Relaxed point defects in Ba2HfTiO6 (Fm-3m)

Each is one defect in a periodic cell, named by the atoms that it adds and removes. Nearby atoms may have rearranged, and its site needn't be the most stable one. Unless it was free, the lattice is the bulk crystal's, which may come from another functional.

One O vacancy (Ba12Hf6O35Ti6, charge +2), loosely relaxed in r2SCAN:
59
Lattice="8.1643 4.0821 -4.0821 4.0821 -8.1643 -4.0821 -4.0821 -4.0821 -8.1643" pbc="T T T"
Ba 6.104 -6.099 -14.271
Hf 4.084 -8.18 -12.261
O 6.173 -8.198 -12.283
O 8.157 -6.164 -12.251
O 1.998 -8.154 -12.248
O 4.08 -6.084 -12.247
Ti 4.097 -4.088 -12.245
O 6.072 -4.098 -12.247
Hf 8.151 -4.074 -12.239
O 4.175 -2.037 -12.248
O -0.001 -8.161 -10.254
O 4.085 -8.169 -10.163
Ba 2.065 -6.149 -10.231
Ba 6.131 -6.144 -10.231
O 4.085 -4.079 -10.246
O 8.155 -4.073 -10.157
Ba 6.112 -2.067 -10.187
Ba 2.055 -2.035 -10.215
O 4.177 -0.002 -10.214
Ba 2.029 -10.158 -10.15
O -0.098 -4.079 -10.101
Ti 4.106 -8.162 -8.169
O 4.086 -6.165 -8.163
O 8.156 -6.069 -8.159
O -0.102 -6.016 -8.166
Ti 0.227 -4.087 -8.164
O 2.024 -4.085 -8.164
Hf 4.135 -4.083 -8.166
O 6.172 -4.082 -8.168
Ti 8.101 -4.08 -8.169
O 10.133 -4.081 -8.167
Hf 12.04 -4.084 -8.167
O -0.1 -2.15 -8.17
O 8.153 -2.093 -8.176
O 4.086 -2.002 -8.172
Ti 4.097 -0.006 -8.159
O 6.072 -0.003 -8.154
Hf 8.152 -0.01 -8.177
O 2.085 -8.136 -8.145
Ba 6.112 -6.095 -6.155
O -0.101 -4.082 -6.232
O 8.155 -4.092 -6.181
O 4.082 -0.002 -6.166
Ba 6.105 2.023 -6.151
O 4.181 -8.164 -6.122
Ba 2.049 -6.131 -6.117
O 4.086 -4.087 -6.084
Ba 2.067 -2.017 -6.101
Ba 6.13 -2.019 -6.105
O 8.158 0.001 -6.084
O 4.182 -6.131 -4.085
O 2.085 -4.104 -4.111
Ti 4.106 -4.077 -4.088
O 4.086 -2.088 -4.079
O 0 -1.996 -4.088
O 1.998 -0.003 -4.097
Hf 4.083 0.013 -4.069
O 6.172 0.032 -4.052
Ba 2.03 -2.096 -2.085

One Ti vacancy (Ba12Hf6O36Ti5, charge -4), loosely relaxed in r2SCAN:
59
Lattice="8.1643 4.0821 -4.0821 4.0821 -8.1643 -4.0821 -4.0821 -4.0821 -8.1643" pbc="T T T"
Hf 8.184 -8.14 -16.282
Ba 6.113 -6.122 -14.291
O 1.97 -8.18 -12.296
Hf 4.054 -8.187 -12.299
O 6.159 -8.172 -12.292
O 4.066 -6.082 -12.287
Hf 8.088 -4.077 -12.252
O 8.099 -6.175 -12.244
Ti 4.078 -4.08 -12.247
O 6.003 -4.095 -12.235
O 4.093 -2.08 -12.207
O 4.067 -8.175 -10.373
O -0.065 -8.152 -10.262
O 0.057 -4.092 -10.152
O 8.098 -4.085 -10.155
O 4.064 -4.04 -10.247
Ba 2.044 -2.039 -10.207
Ba 6.112 -2.038 -10.21
Ba 2.154 -10.091 -10.09
Ba 2.146 -6.245 -10.083
Ba 5.991 -6.249 -10.074
O 4.096 0.013 -10.101
O 1.853 -8.169 -8.162
O -0.064 -6.067 -8.176
O 8.224 -6.069 -8.17
O 4.063 -5.956 -8.155
Ti -0.004 -4.085 -8.168
Ti 8.161 -4.102 -8.187
O 6.158 -4.034 -8.158
O -0.022 -2.107 -8.224
O 8.176 -2.147 -8.178
O 4.063 -1.934 -8.155
O 6.082 -0.044 -8.174
Hf 8.186 -0.049 -8.189
O -1.979 -4.063 -8.118
O 10.162 -4.07 -8.12
O 1.969 -4.031 -8.148
Hf 4.054 -4.033 -8.14
Ti 4.079 0.021 -8.146
Ba 2.155 -6.241 -6.235
Ba 6.003 -6.232 -6.244
O 0.014 -4.14 -6.192
O 8.144 -4.091 -6.233
O 4.142 0.006 -6.179
Ba 6.251 2.174 -6.248
O 4.061 -4.023 -6.058
Ba 6.125 -2.043 -6.122
O 8.174 -0.041 -6.085
O 4.093 -8.151 -5.958
Ba 1.924 -1.925 -6.01
O 2.105 -4.132 -4.101
Ti 4.078 -4.077 -4.08
O 0.011 -2.208 -4.095
O 4.139 -2.095 -4.072
O 2.223 0.004 -4.088
Hf 4.152 -0.002 -4.08
O 6.236 0.013 -4.097
O 4.099 -6.056 -4.024
Ba 1.927 -1.919 -2.164

One Ti vacancy (Ba12Hf6O36Ti5, charge -3, atomic moments summing to 0.9 μB), loosely relaxed in r2SCAN:
59
Lattice="8.1643 4.0821 -4.0821 4.0821 -8.1643 -4.0821 -4.0821 -4.0821 -8.1643" pbc="T T T"
Ba 6.113 -6.124 -14.292
O 1.976 -8.179 -12.289
Hf 4.055 -8.18 -12.305
O 6.161 -8.172 -12.285
O 4.066 -6.081 -12.284
Hf 8.092 -4.075 -12.254
O 8.104 -6.177 -12.244
Ti 4.079 -4.081 -12.247
O 6.009 -4.093 -12.236
O 4.092 -2.081 -12.212
Hf 4.103 0.018 -12.19
O 4.078 -8.176 -10.358
O -0.066 -8.156 -10.265
O 8.103 -4.086 -10.152
O 4.065 -4.045 -10.248
Ba 2.044 -2.038 -10.204
Ba 6.112 -2.038 -10.205
Ba 2.139 -10.097 -10.099
Ba 2.127 -6.232 -10.098
Ba 6.011 -6.241 -10.089
O 0.059 -4.088 -10.15
O 4.086 0.018 -10.108
O 1.864 -8.162 -8.168
O -0.065 -6.064 -8.171
O 8.217 -6.067 -8.17
O 4.076 -5.969 -8.153
Ti -0.004 -4.082 -8.166
Ti 8.161 -4.107 -8.192
O 6.16 -4.046 -8.156
O -0.02 -2.103 -8.214
O 8.166 -2.139 -8.183
Hf 8.185 -0.057 -8.182
O 6.08 -0.034 -8.176
O -1.984 -4.064 -8.124
O 10.161 -4.071 -8.129
O 1.975 -4.039 -8.149
Hf 4.054 -4.022 -8.149
O 4.073 -1.941 -8.149
Ti 4.078 0.027 -8.14
Ba 2.138 -6.231 -6.228
Ba 6.018 -6.229 -6.231
O 0.013 -4.128 -6.188
O 8.154 -4.097 -6.224
O 4.136 0.007 -6.18
Ba 6.228 2.161 -6.241
O 4.063 -4.034 -6.062
Ba 6.125 -2.042 -6.127
O 8.174 -0.035 -6.084
O 4.079 -8.151 -5.972
Ba 1.938 -1.931 -6.021
O 2.099 -4.123 -4.101
Ti 4.078 -4.08 -4.082
O 0 -2.194 -4.096
O 4.14 -2.098 -4.077
O 2.212 -0.001 -4.082
Hf 4.148 -0.005 -4.078
O 6.231 0.013 -4.096
O 4.096 -6.059 -4.035
Ba 1.948 -1.931 -2.149

One interstitial O atom (Ba12Hf6O37Ti6, charge -2), loosely relaxed in r2SCAN:
61
Lattice="8.1643 4.0821 -4.0821 4.0821 -8.1643 -4.0821 -4.0821 -4.0821 -8.1643" pbc="T T T"
Ba 6.133 -6.305 -14.21
O 2.075 -8.186 -12.267
Hf 4.055 -8.182 -12.279
O 6.193 -8.18 -12.27
O 8.192 -6.192 -12.252
Ti 4.094 -4.105 -12.304
O 6.088 -4.106 -12.253
O 4.105 -6.097 -12.246
O 4.086 -2.088 -12.244
Ba 2.026 -6.169 -10.272
O 4.096 -4.1 -10.267
Ba 2.057 -10.198 -10.241
O 0.202 -8.185 -10.221
O 4.106 -8.189 -10.174
Ba 6.139 -6.136 -10.238
O 0.002 -4.093 -10.19
O 8.19 -4.118 -10.183
Ba 2.067 -2.08 -10.217
Ba 6.155 -2.053 -10.205
O 4.115 -0.012 -10.186
O 6.212 -4.09 -8.25
Hf 0 -8.195 -8.249
O 2.13 -8.242 -8.178
Ti 4.108 -8.201 -8.209
O 4.088 -6.202 -8.22
O 0.008 -6.102 -8.177
O 8.174 -6.101 -8.191
O 10.165 -4.155 -8.187
O 2.003 -4.099 -8.191
Hf 4.095 -4.109 -8.17
Ti 8.178 -4.116 -8.216
O -2.028 -4.025 -8.194
O 0.034 -2.107 -8.196
O 8.247 -2.094 -8.19
O 4.123 -2.012 -8.206
Ti 4.199 -0.019 -8.182
O 6.098 -0.02 -8.188
Ti 0.031 -4.075 -8.111
Ba 2.057 -6.299 -6.253
Ba 2.086 -1.889 -6.251
O 4.094 -8.18 -6.186
O -0.158 -4.098 -6.248
O 4.291 -4.107 -6.171
O 8.176 -4.115 -6.203
O 4.134 -0.013 -6.182
Ba 6.164 1.989 -6.169
Ba 6.109 -6.091 -6.111
Ba 6.138 -2.088 -6.13
O 7.991 -0.016 -6.024
O 2.075 -4.104 -5.188
Hf 4.077 -8.164 -4.094
O 3.96 -6.079 -4.101
Hf 0.306 -4.106 -4.096
Ti 3.713 -4.097 -4.107
O 3.973 -2.12 -4.109
O 0.097 -2.03 -4.1
O 2.002 0.028 -4.104
Hf 4.085 -0.018 -4.077
O 6.142 -0.043 -4.037
O 2.067 -4.099 -3.014
Ba 2.061 -1.898 -1.949

One interstitial Ba atom (Ba13Hf6O36Ti6, charge +2), loosely relaxed in r2SCAN:
61
Lattice="8.1643 4.0821 -4.0821 4.0821 -8.1643 -4.0821 -4.0821 -4.0821 -8.1643" pbc="T T T"
Ba 6.176 -6.072 -14.555
O 6.144 -8.338 -12.406
O 3.934 -6.093 -12.401
O 8.349 -6.146 -12.428
O 6.107 -3.917 -12.4
Ti 3.998 -4.003 -12.313
O 1.987 -8.21 -12.211
Hf 4.032 -8.225 -12.242
O 4.014 -2.111 -12.2
Hf 4.095 -0.044 -12.204
Ba 6.155 -6.139 -11.491
O 0.042 -8.111 -10.251
Ba 2.038 -10.224 -10.188
Ba 2.142 -6.116 -10.173
O 4.179 -4.183 -10.187
Ba 2.038 -2.055 -10.165
Ba 6.141 -2.127 -10.19
O 4.192 -8.045 -10.128
O 8.062 -4.19 -10.139
O 0.048 -4.132 -10.083
O 4.122 -0.063 -10.15
Ba 6.108 -6.103 -8.84
Hf 0.071 -8.076 -8.198
Ti 4.187 -0.092 -8.21
O 2.108 -8.158 -8.142
O 0.083 -6.061 -8.098
O -2.007 -4.133 -8.14
Ti 0.021 -4.101 -8.123
O 1.976 -3.999 -8.1
Hf 3.999 -4.006 -8.072
Ti 8.242 -3.996 -8.058
O 10.153 -4.043 -8.144
O -0.061 -2.099 -8.121
O 8.212 -2.074 -8.146
O 4.082 -1.974 -8.114
O 6.077 -0.067 -8.136
Ti 3.998 -8.26 -8.041
O 3.912 -6.134 -7.904
O 8.326 -6.112 -7.949
O 6.137 -3.894 -7.944
O 8.168 -4.072 -6.153
O 4.03 -8.241 -6.117
Ba 2.041 -6.093 -6.079
O -0.017 -4.078 -6.134
Ba 2.023 -1.955 -6.081
Ba 6.125 -2.032 -6.089
O 3.987 0.104 -6.133
O 8.112 0.053 -6.076
Ba 6.015 2.043 -6.091
O 4.039 -4.031 -5.996
Ba 6.083 -6.162 -5.795
O 4.075 -6.111 -4.053
Hf -0.004 -4.056 -4.088
Ti 4.088 -4.017 -4.06
O 4.144 -2.091 -4.053
O -0.073 -1.991 -4.084
O 2.072 -4.044 -4.042
Hf 4.138 -0.062 -3.986
O 6.182 -0.008 -4.042
O 2.01 -0.164 -3.864
Ba 2.051 -2.042 -2.009

One interstitial Hf atom (Ba12Hf7O36Ti6, charge +4), loosely relaxed in r2SCAN:
61
Lattice="8.1643 4.0821 -4.0821 4.0821 -8.1643 -4.0821 -4.0821 -4.0821 -8.1643" pbc="T T T"
Ba 6.144 -6.147 -14.259
O 4.123 -6.112 -12.319
O 8.209 -6.137 -12.252
O 6.102 -4.041 -12.284
Hf 4.115 -8.174 -12.238
O 6.199 -8.221 -12.248
Ti 4.123 -4.078 -12.242
O 4.063 -2.133 -12.213
Hf 4.045 -0.104 -12.184
O 2.019 -8.071 -12.107
Ba 6.136 -6.105 -10.606
O -0.003 -8.137 -10.221
Ba 2.106 -6.15 -10.199
O 4.144 -4.172 -10.242
O 8.181 -3.95 -10.179
Ba 1.985 -2.11 -10.181
Ba 6.109 -2.085 -10.187
Ba 1.999 -10.218 -10.056
O 4.044 -8.131 -10.143
O 4.057 -0.077 -10.135
O 8.179 -6.134 -8.612
O 0.023 -6.008 -8.267
Ti 4.024 -8.24 -8.218
Hf 0.006 -8.106 -8.17
O 10.142 -4.159 -8.169
O 2.011 -4.14 -8.206
Ti 8.276 -3.984 -8.232
O 4.16 -2.075 -8.194
Ti 4.123 -0.082 -8.205
O 6.123 -0.017 -8.218
O 2.142 -8.1 -8.141
O 6.225 -4.343 -8.123
Hf 4.074 -4.099 -8.146
O 8.182 -2.119 -8.113
Hf 8.159 -0.003 -8.076
O 4.394 -6.217 -8.049
O -1.988 -4.128 -8.008
O 0.02 -2.131 -8.043
Ti -0.002 -4.103 -7.927
Hf 6.489 -6.391 -7.726
O 4.21 -0.142 -6.266
O 8.115 -4.281 -6.201
Ba 2.061 -2.066 -6.154
Ba 6.161 2.041 -6.179
O 4.188 -8.16 -6.131
Ba 2.127 -6.132 -6.101
O 0.08 -4.16 -6.118
Ba 6.193 -2.172 -6.143
O 8.154 0.009 -6.064
O 4.073 -4.091 -6.022
Ba 5.895 -5.997 -5.224
O 2.068 0.036 -4.45
Hf 4.292 -0.179 -4.28
O 0.035 -1.984 -4.091
O 2.077 -4.053 -4.026
Ti 3.948 -4.022 -3.959
O 4.067 -2.106 -3.993
O 6.225 -0.053 -4.032
O 3.932 -6.119 -3.893
O 3.609 0.539 -2.43
Ba 2.05 -1.948 -2.006

One interstitial Ti atom (Ba12Hf6O36Ti7, charge +4), loosely relaxed in r2SCAN:
61
Lattice="8.1643 4.0821 -4.0821 4.0821 -8.1643 -4.0821 -4.0821 -4.0821 -8.1643" pbc="T T T"
Ba 6.138 -6.148 -14.261
O 4.11 -6.106 -12.304
O 8.209 -6.14 -12.252
O 6.099 -4.043 -12.286
Hf 4.114 -8.181 -12.23
O 6.206 -8.224 -12.233
Ti 4.122 -4.071 -12.237
O 4.073 -2.129 -12.201
Hf 4.047 -0.09 -12.191
O 2.011 -8.097 -12.125
Ba 6.125 -6.102 -10.572
O 0.001 -8.143 -10.218
Ba 2.098 -6.156 -10.2
O 4.161 -4.181 -10.228
O 8.161 -3.961 -10.168
Ba 2.009 -2.101 -10.165
Ba 6.104 -2.073 -10.188
Ba 2.006 -10.205 -10.089
O 4.04 -8.127 -10.137
O 4.058 -0.068 -10.134
O 8.115 -6.15 -8.606
O 0.012 -6.006 -8.268
Ti 4.022 -8.218 -8.195
Hf 0.003 -8.109 -8.157
O 2.023 -4.155 -8.201
O 10.133 -4.175 -8.164
Ti 8.251 -3.991 -8.189
O 4.187 -2.091 -8.19
Ti 4.129 -0.069 -8.204
O 6.121 -0.004 -8.219
O 2.143 -8.081 -8.134
Hf 4.089 -4.116 -8.136
O 0.021 -2.136 -8.075
O 8.153 -2.124 -8.115
Hf 8.156 0.011 -8.07
O 4.459 -6.244 -8.012
O 6.25 -4.445 -8.046
O -1.987 -4.106 -8.042
Ti -0.016 -4.095 -7.92
Ti 6.522 -6.459 -7.789
O 4.218 -0.147 -6.26
O 8.171 -4.215 -6.177
Ba 2.062 -2.065 -6.155
Ba 6.152 2.048 -6.171
O 4.154 -8.184 -6.13
Ba 2.096 -6.131 -6.078
O 0.071 -4.148 -6.115
Ba 6.195 -2.159 -6.135
O 8.143 0.013 -6.057
O 4.054 -4.077 -6.025
Ba 5.882 -5.971 -5.393
O 2.08 0.076 -4.464
Hf 4.288 -0.184 -4.281
O 0.051 -1.978 -4.083
O 2.075 -4.071 -4.019
Ti 3.959 -4.043 -3.952
O 4.058 -2.106 -3.977
O 6.216 -0.034 -4.006
O 3.96 -6.115 -3.913
O 3.555 0.6 -2.491
Ba 2.042 -1.961 -2

One interstitial Ti atom (Ba12Hf6O36Ti7, charge +3, atomic moments summing to 0.9 μB), relaxed in r2SCAN:
61
Lattice="8.1643 4.0821 -4.0821 4.0821 -8.1643 -4.0821 -4.0821 -4.0821 -8.1643" pbc="T T T"
Ba 6.157 -6.124 -14.317
O 6.184 -8.208 -12.293
O 8.242 -6.162 -12.303
O 4.072 -6.091 -12.301
Ti 4.069 -4.055 -12.263
O 6.11 -4.039 -12.31
O 2.01 -8.153 -12.174
Hf 4.099 -8.183 -12.228
O 4.059 -2.118 -12.247
Hf 4.081 -0.07 -12.192
Ba 6.161 -6.12 -10.804
O 4.102 -4.104 -10.256
O 0.028 -8.139 -10.24
Ba 2.099 -6.142 -10.204
Ba 2.017 -2.057 -10.17
Ba 6.14 -2.08 -10.207
Ba 2.041 -10.241 -10.143
O 4.129 -8.147 -10.124
O 0.014 -4.096 -10.137
O 8.177 -4.102 -10.149
O 4.086 -0.058 -10.148
Hf 0.034 -8.131 -8.181
O 2.136 -8.135 -8.153
Ti 6.14 -6.141 -8.151
O 8.052 -6.132 -8.172
O 6.154 -4.226 -8.162
Ti 8.271 -4.006 -8.154
O 4.127 -2.012 -8.156
Ti 4.151 -0.045 -8.164
O 6.102 -0.025 -8.171
Ti 4.007 -8.275 -8.14
O 0.057 -6.08 -8.138
O 4.228 -6.148 -8.135
O -1.993 -4.162 -8.072
Ti 0.045 -4.149 -8.096
O 2.016 -4.117 -8.138
O 10.143 -4.145 -8.15
Hf 4.021 -4.013 -8.15
O 0.045 -2.106 -8.079
O 8.171 -2.124 -8.149
Hf 8.182 -0.017 -8.142
O 4.105 -8.177 -6.159
O 8.149 -4.135 -6.18
O 4.099 -0.018 -6.179
Ba 2.104 -6.124 -6.097
O 0.044 -4.118 -6.14
O 4.1 -4.098 -6.053
Ba 6.151 -2.091 -6.099
Ba 2.049 -2.026 -6.11
O 8.157 -0.001 -6.082
Ba 6.097 2.005 -6.113
Ba 6.122 -6.165 -5.492
O 2.096 -4.092 -4.051
O 4.072 -2.105 -4.067
O 0.027 -1.994 -4.071
Hf 4.176 -0.105 -4.051
O 6.18 -0.001 -4.085
O 2.043 0.11 -4.067
O 4.039 -6.116 -3.998
Ti 4.05 -4.074 -4.039
Ba 2.056 -2.038 -2.004

O in place of one Ba atom (Ba11Hf6O37Ti6, charge -2), loosely relaxed in r2SCAN:
60
Lattice="8.1643 4.0821 -4.0821 4.0821 -8.1643 -4.0821 -4.0821 -4.0821 -8.1643" pbc="T T T"
Ba 6.094 -6.062 -14.288
Hf 0.062 -12.187 -12.264
O 1.979 -8.117 -12.281
O 4.078 -6.058 -12.253
Ti 4.092 -4.083 -12.259
Hf 4.069 -8.209 -12.2
O 6.122 -8.162 -12.186
O 8.139 -6.175 -12.153
O 6.1 -4.083 -12.242
O 4.116 -2.023 -12.199
O 5.11 0.357 -10.482
O -0.05 -8.133 -10.272
O 4.087 -4.075 -10.265
Ba 2.044 -6.139 -10.197
Ba 6.118 -6.108 -10.19
O 0.124 -4.073 -10.202
O 8.182 -4.062 -10.171
Ba 2.042 -2.058 -10.195
Ba 6.161 -2.074 -10.228
O 4.121 -8.101 -10.136
O 3.714 0.051 -10.053
O -1.893 -4.115 -8.475
Hf 0.056 -8.19 -8.212
Ti 4.049 -8.183 -8.2
O 0.023 -6.102 -8.188
O 4.106 -6.143 -8.163
O 8.186 -6.058 -8.172
O 2.03 -4.073 -8.167
Hf 4.081 -4.058 -8.155
O 6.193 -4.06 -8.181
Ti 8.202 -4.063 -8.169
O 10.17 -4.058 -8.19
Ti -0.056 -4.045 -8.157
O 0.047 -2.091 -8.219
O 8.168 -2.057 -8.158
O 4.099 -1.975 -8.176
O 2.109 -8.108 -8.129
O 6.062 -0.041 -7.974
Ti 4.139 0.061 -8.04
O 4.088 -8.14 -6.162
O -0.008 -4.124 -6.197
O 8.177 -4.071 -6.16
O 4.036 -0.002 -6.152
Ba 2.044 -6.09 -6.146
Ba 6.12 -6.096 -6.137
O 4.096 -4.038 -6.098
Ba 6.143 -2.062 -6.107
Ba 2.02 -2.045 -6.119
O 8.198 0.046 -6.073
Ba 6.162 2.089 -6.12
O 3.996 -6.026 -4.184
Ti 4.137 -4.125 -4.052
Hf -0.039 -4.021 -4.139
O 2.043 -4.05 -4.112
O 4.089 -2.057 -4.093
O 2.022 0.025 -4.058
Hf 4.083 -0.005 -4.052
O 6.197 0.037 -4.133
O 0.039 -1.963 -4.041
Ba 2.057 -2.053 -2.069

O in place of one Ba atom (Ba11Hf6O37Ti6, charge -4), loosely relaxed in r2SCAN:
60
Lattice="8.1643 4.0821 -4.0821 4.0821 -8.1643 -4.0821 -4.0821 -4.0821 -8.1643" pbc="T T T"
Ba 6.045 -6.062 -14.357
O 6.113 -8.168 -12.25
O 2.003 -8.116 -12.301
O 4.076 -6.082 -12.267
Ti 4.077 -4.069 -12.35
O 6.089 -4.088 -12.278
Hf 0.069 -12.174 -12.202
Hf 4.019 -8.228 -12.195
O 8.082 -6.196 -12.19
O 4.081 -2.059 -12.249
O -0.058 -8.137 -10.28
O 4.109 -4.078 -10.266
Ba 6.116 -2.043 -10.257
Ba 2.031 -6.15 -10.239
Ba 6.121 -6.11 -10.228
O 0.01 -4.099 -10.193
O 8.162 -4.09 -10.2
Ba 2.035 -2.03 -10.228
O 4.153 -8.088 -10.134
O 3.998 -0.069 -10.141
O 0.008 -6.149 -8.251
O 2.009 -4.136 -8.267
Hf 0.069 -8.219 -8.246
Ti 4.076 -8.163 -8.177
O 4.091 -6.144 -8.156
O 8.197 -6.069 -8.179
O -1.969 -4.161 -8.228
Ti -0.007 -4.082 -8.176
Hf 4.062 -4.072 -8.196
O 6.163 -4.081 -8.19
O 10.172 -4.066 -8.171
Ti 8.163 -3.992 -8.182
O 0.072 -2.122 -8.243
O 8.123 -2.122 -8.222
O 3.96 -2.034 -8.166
Ti 4.067 0.044 -8.219
O 2.114 -8.106 -8.095
O 5.911 -0.279 -7.923
O 0.222 -4.33 -6.32
O 8.16 -4.074 -6.172
O 4.089 -8.084 -6.104
Ba 2.059 -6.127 -6.117
Ba 6.115 -6.099 -6.105
O 4.085 -4.077 -6.11
Ba 6.121 -2.071 -6.107
Ba 2.02 -2.023 -6.147
O 3.975 -0.002 -6.141
O 8.11 0.055 -6.061
Ba 6.113 2.087 -6.137
O -1.487 -2.628 -5.507
Hf -0.42 -3.682 -4.483
O 2.129 -4.023 -4.151
O 4.025 -6.058 -4.108
Ti 4.011 -4.099 -4.076
O 4.084 -2.059 -4.1
Hf 4.06 0.025 -4.103
O 6.165 0.016 -4.093
O 2.013 0.107 -4.04
O 0.248 -1.845 -3.84
Ba 2.062 -2.056 -2.041

O in place of one Ba atom (Ba11Hf6O37Ti6, charge -1, atomic moments summing to 0.9 μB), loosely relaxed in r2SCAN:
60
Lattice="8.1643 4.0821 -4.0821 4.0821 -8.1643 -4.0821 -4.0821 -4.0821 -8.1643" pbc="T T T"
Ba 6.093 -6.085 -14.293
O 1.988 -8.122 -12.283
Hf 4.049 -8.221 -12.212
O 6.174 -8.176 -12.245
O 4.091 -6.071 -12.246
Ti 4.091 -4.093 -12.248
O 6.094 -4.084 -12.243
O 4.104 -2.034 -12.222
O 8.118 -6.197 -12.14
O 0.912 -11.305 -10.54
O -0.046 -8.164 -10.275
O 4.09 -4.065 -10.264
O 4.139 -8.117 -10.153
Ba 2.048 -6.149 -10.193
Ba 6.105 -6.093 -10.177
O 0.067 -4.069 -10.164
O 8.198 -4.073 -10.156
Ba 6.172 -2.061 -10.226
Ba 2.034 -2.049 -10.212
O 4.07 0.023 -10.082
O -1.938 -4.178 -8.345
Hf 0.054 -8.21 -8.217
Ti 4.041 -8.206 -8.241
O 0.03 -6.117 -8.187
O 4.093 -6.145 -8.162
O 8.186 -6.063 -8.169
O 2.013 -4.071 -8.167
Hf 4.072 -4.069 -8.156
O 6.189 -4.06 -8.177
Ti 8.183 -4.064 -8.171
O 0.038 -2.099 -8.202
O 8.167 -2.074 -8.16
O 4.074 -1.963 -8.198
O 2.111 -8.138 -8.14
Ti -0.035 -4.055 -8.134
O 10.208 -4.06 -8.131
O 6.046 -0.041 -8.067
Ti 4.102 0.033 -7.951
O 4.08 -8.154 -6.178
Ba 2.023 -6.088 -6.157
O -0.004 -4.129 -6.19
O 8.173 -4.078 -6.158
Ba 6.133 -6.094 -6.136
O 4.099 -4.022 -6.105
Ba 2.006 -2.067 -6.104
Ba 6.15 -2.054 -6.104
O 4.062 -0.021 -6.109
O 8.177 0.019 -6.081
Ba 6.145 2.055 -6.123
Hf 4.138 -8.125 -4.206
O 3.992 -6.026 -4.246
O 2.052 -4.058 -4.108
Ti 4.115 -4.108 -4.058
Hf -0.051 -4.031 -4.127
O 4.088 -2.07 -4.068
O 2.015 0.015 -4.059
O 6.189 0.012 -4.096
O 0.034 -1.972 -4.049
Hf 4.075 -0.005 -4.01
Ba 2.058 -2.082 -2.061

O in place of one Ba atom (Ba11Hf6O37Ti6, charge -3, atomic moments summing to 0.9 μB), loosely relaxed in r2SCAN:
60
Lattice="8.1643 4.0821 -4.0821 4.0821 -8.1643 -4.0821 -4.0821 -4.0821 -8.1643" pbc="T T T"
Ba 6.09 -6.098 -14.325
O 6.107 -8.174 -12.268
O 1.969 -8.113 -12.316
O 4.062 -6.071 -12.304
Ti 4.073 -4.073 -12.297
O 6.067 -4.087 -12.312
O 4.079 -2.073 -12.268
Hf 0.041 -12.188 -12.241
Hf 4.024 -8.209 -12.224
O 8.057 -6.194 -12.214
O -0.047 -8.132 -10.288
O 4.087 -4.094 -10.306
Ba 6.115 -2.049 -10.271
O 4.11 -8.085 -10.166
Ba 2.015 -6.14 -10.235
Ba 6.121 -6.121 -10.241
O 0.003 -4.079 -10.202
O 8.146 -4.072 -10.205
Ba 2.023 -2.031 -10.24
O 3.997 -0.031 -10.18
Hf 0.061 -8.219 -8.241
Ti 4.076 -8.17 -8.218
O -0.012 -6.121 -8.21
O 4.095 -6.142 -8.183
O 8.193 -6.041 -8.195
O -1.986 -4.127 -8.227
Ti -0.03 -4.06 -8.152
O 1.982 -4.137 -8.231
Hf 4.055 -4.076 -8.194
O 6.156 -4.051 -8.203
O 10.164 -4.053 -8.187
Ti 8.163 -4.015 -8.192
O 0.032 -2.106 -8.234
O 8.172 -2.084 -8.205
O 3.915 -2.045 -8.216
O 5.941 -0.453 -8.158
Ti 4.095 0.011 -8.246
O 2.108 -8.071 -8.123
O 4.091 -8.138 -6.156
O 0.087 -4.182 -6.245
O 8.145 -4.073 -6.188
Ba 2.041 -2.022 -6.168
O 4.064 -0.002 -6.19
O 8.094 0.062 -6.157
Ba 2.041 -6.113 -6.144
Ba 6.104 -6.107 -6.137
O 4.062 -4.067 -6.123
Ba 6.095 -2.058 -6.122
Ba 6.111 2.091 -6.123
O -1.536 -2.55 -4.621
Hf -0.152 -3.922 -4.192
O 4.039 -6.059 -4.145
O 2.08 -4.086 -4.126
Ti 4.046 -4.11 -4.073
O 4.053 -2.057 -4.109
Hf 4.062 0.027 -4.115
O 6.174 0.016 -4.114
O 2.039 0.173 -4.1
O 0.437 -1.856 -4.045
Ba 2.072 -2.034 -2.041

O in place of one Hf atom (Ba12Hf5O37Ti6, charge -2), loosely relaxed in r2SCAN:
60
Lattice="8.1643 4.0821 -4.0821 4.0821 -8.1643 -4.0821 -4.0821 -4.0821 -8.1643" pbc="T T T"
Ba 6.209 -6.126 -14.289
Hf 4.079 -8.18 -12.267
O 2.024 -8.125 -12.262
O 4.106 -6.118 -12.256
Ti 4.069 -4.12 -12.253
O 6.16 -8.166 -12.188
O 8.178 -6.142 -12.199
O 6.106 -4.103 -12.222
O 4.108 -2.279 -12.213
Ba 1.924 -10.315 -10.307
Ba 6.017 -1.924 -10.315
O 4.065 -8.175 -10.181
O -0.007 -8.108 -10.215
Ba 2.023 -6.121 -10.22
Ba 6.108 -6.144 -10.224
O 0.053 -4.054 -10.16
O 4.099 -4.133 -10.236
Ba 2.114 -2.013 -10.247
O 8.21 -4.079 -10.126
O 4.055 0 -9.966
O 11.328 -4.497 -8.628
O 2.08 -8.175 -8.201
Ti 4.027 -8.183 -8.221
Hf -0.001 -8.149 -8.161
O 4.075 -6.166 -8.191
O 8.219 -6.027 -8.161
O -1.806 -4.083 -8.16
Ti -0.014 -4.079 -8.166
O 2.052 -4.072 -8.164
Hf 4.036 -4.091 -8.166
O 6.17 -4.094 -8.165
Ti 8.001 -4.093 -8.184
O 0.044 -2.065 -8.168
O 8.198 -2.115 -8.171
Ti 4.066 -0.013 -8.191
O 0.056 -6.091 -8.136
O 10.235 -3.919 -8.093
O 4.103 -2.016 -8.134
O 6.11 -0.021 -8.135
O 4.042 -8.123 -6.304
O 8.22 -4.083 -6.203
Ba 6.118 1.96 -6.187
Ba 2.101 -6.129 -6.096
O 0.053 -4.094 -6.144
O 4.092 -4.047 -6.097
Ba 2.047 -2.036 -6.109
Ba 6.101 -2.03 -6.104
O 8.181 -0.053 -6.088
O 4.08 0.02 -6.099
Ba 5.998 -6.236 -5.993
O 4.058 -5.864 -4.064
Hf 0.011 -4.096 -4.093
Ti 4.057 -4.085 -4.065
O 2.07 -4.017 -4.064
O -0.02 -2.003 -4.108
O 4.07 -2.014 -4.059
O 1.977 0.031 -4.057
Hf 4.067 -0.003 -4.061
O 6.173 -0.035 -4.085
Ba 1.937 -1.95 -1.947
